Relaxed crystal structures

CsSbN2 (Pbca), relaxed in r2SCAN+rVV10:
{"group": "Pbca", "cell": {"a": 6.026, "b": 12.1, "c": 17.646}, "sites": [["Cs", "8c", 0.7552, 0.0125, 0.0636], ["Cs", "8c", 0.8015, 0.2566, 0.1867], ["Sb", "8c", 0.255, 0.0037, 0.1878], ["Sb", "8c", 0.2857, 0.2569, 0.0628], ["N", "8c", 0.5874, 0.284, 0.0219], ["N", "8c", 0.1851, 0.4022, 0.102], ["N", "8c", 0.0542, 0.4781, 0.2778], ["N", "8c", 0.3145, 0.1558, 0.1509]]}

SbO2F (C2/c), relaxed in r2SCAN+rVV10:
{"group": "C2/c", "cell": {"a": 8.999, "b": 4.833, "c": 5.244, "beta": 120.64}, "sites": [["Sb", "4c", 0.25, 0.25, 0], ["F", "4e", 0, 0.6042, 0.25], ["O", "8f", 0.3181, 0.4264, 0.7476]]}

SbIF2 (Pmn21), relaxed in r2SCAN+rVV10:
{"group": "Pmn2_1", "cell": {"a": 7.338, "b": 6.326, "c": 4.587}, "sites": [["Sb", "2a", 0, 0.0154, 0], ["I", "2a", 0, 0.5909, 0.8922], ["F", "4b", 0.1713, -0.0017, 0.3333]]}

Mg2SbCl (I-42d), relaxed in r2SCAN+rVV10:
{"group": "I-42d", "cell": {"a": 5.967, "c": 13.18}, "sites": [["Mg", "8d", 0.2429, 0.25, 0.125], ["Cl", "4a", 0, 0, 0], ["Sb", "4b", 0, 0, 0.5]]}
